Relaxed surfaces of Pa4HfV4Si3O28 (R3)

Miller indices refer to the conventional cell with roughly a = 12.9 Å, c = 15.8 Å. A slab's termination, or an adsorbate's site, needn't be the most stable one. Unless it was free, the lattice is the bulk crystal's, which may come from another functional.

A (10-11) slab (1 Hf, 28 O, 4 Pa, 3 Si and 4 V atoms), relaxed in r2SCAN with the first 16 atoms held:
40
Lattice="9.0856 0 0 -0.0006 9.0856 0 0 0 25.2916" pbc="T T F"
O 3.534 7.365 9.565
O 8.309 6.472 9.833
O 6.46 8.482 9.933
O 1.721 4.871 10.246
V 8.094 8.118 10.191
Hf 3.498 5.587 10.281
O 3.947 0.776 11.166
O 8.284 3.761 11.238
O 8.498 8.395 11.818
O 4.214 5.552 12.059
V 3.589 0.991 12.812
Si 8.075 3.545 12.831
O 1.961 0.587 13.09
O 3.847 2.625 13.176
O 6.578 4.011 13.244
O 8.348 2.003 13.255
O 5.134 3.822 6.529
O 0.557 0.728 6.735
V 5.561 3.531 8.013
Si 0.933 1.007 8.19
O 7.23 4.031 8.264
O 5.337 1.802 8.405
O 2.546 0.757 8.613
O 0.628 2.531 8.821
O 4.564 4.471 9.109
Pa 4.397 0.129 9.189
O 0.072 0.008 9.28
Pa 8.979 4.362 9.381
O 0.081 4.509 13.575
Pa 8.98 0.027 13.74
O 4.628 9.011 13.662
Pa 4.673 4.708 13.869
O 0.718 7.254 14.306
O 5.363 6.561 14.447
O 7.125 8.556 14.363
O 2.725 5.104 14.57
V 1.001 5.534 14.678
Si 5.544 8.188 14.847
O 0.522 5.259 16.149
O 5.163 8.62 16.264

A (10-11) slab (1 Hf, 28 O, 4 Pa, 3 Si and 4 V atoms), relaxed in r2SCAN with the first 12 atoms held:
40
Lattice="9.0856 0 0 -0.0006 9.0856 0 0 0 25.2916" pbc="T T F"
O 5.134 3.822 6.528
O 0.557 0.728 6.735
V 5.561 3.531 8.012
Si 0.933 1.007 8.19
O 7.23 4.031 8.263
O 5.337 1.802 8.404
O 2.546 0.757 8.612
O 0.628 2.531 8.82
O 4.564 4.471 9.109
Pa 4.397 0.129 9.189
O 0.072 0.008 9.279
Pa 8.979 4.362 9.381
O 8.323 6.466 9.546
O 6.432 8.514 9.736
O 3.683 7.366 9.761
V 8.063 8.074 10.057
O 1.707 4.969 10.194
Hf 3.554 5.516 10.353
O 4.051 0.987 11.176
O 8.183 3.715 11.239
O 8.44 8.207 11.725
O 4.306 5.202 12.103
Si 8.199 3.479 12.846
V 3.754 0.968 12.872
O 2.091 0.551 13.163
O 8.519 1.914 13.209
O 0.314 4.412 13.45
O 4.113 2.506 13.525
O 6.769 3.917 13.497
O 4.786 8.865 13.525
Pa 0.011 9.005 13.616
Pa 4.832 4.608 14.007
O 0.857 7.162 14.181
O 5.513 6.502 14.443
O 7.266 8.498 14.356
V 1.135 5.453 14.62
O 2.862 5.051 14.659
Si 5.678 8.135 14.798
O 0.529 5.203 16.049
O 5.217 8.636 16.167

A (10-11) slab with H added as an adsorbate (1 H, 1 Hf, 28 O, 4 Pa, 3 Si and 4 V atoms, net moment 1 μB), relaxed in r2SCAN with the first 12 atoms held:
41
Lattice="9.0856 0 0 -0.0006 9.0856 0 0 0 25.2916" pbc="T T F"
O 5.134 3.822 6.528
O 0.557 0.728 6.735
V 5.561 3.531 8.012
Si 0.933 1.007 8.19
O 7.23 4.031 8.263
O 5.337 1.802 8.404
O 2.546 0.757 8.612
O 0.628 2.531 8.82
O 4.564 4.471 9.109
Pa 4.397 0.129 9.189
O 0.072 0.008 9.279
Pa 8.979 4.362 9.381
O 8.347 6.458 9.492
O 3.645 7.352 9.701
O 6.445 8.465 9.688
V 8.061 8.054 10.024
O 1.7 4.957 10.219
Hf 3.544 5.529 10.333
O 4.153 0.897 11.18
O 8.187 3.729 11.255
O 8.391 8.157 11.719
O 4.312 5.321 12.101
V 3.732 0.936 12.883
Si 8.176 3.458 12.852
O 2.018 0.533 13.21
O 8.488 1.889 13.199
O 4.048 2.577 13.489
O 6.736 3.873 13.492
O 0.274 4.378 13.514
O 4.72 8.745 13.646
Pa 0.026 8.981 13.553
Pa 4.773 4.537 13.946
O 0.85 7.134 14.198
O 7.262 8.47 14.456
O 5.546 6.408 14.616
O 2.823 5.036 14.703
V 1.105 5.436 14.659
Si 5.709 8.029 14.719
O 0.508 5.225 16.109
O 5.23 8.56 16.189
H 5.631 8.156 16.96
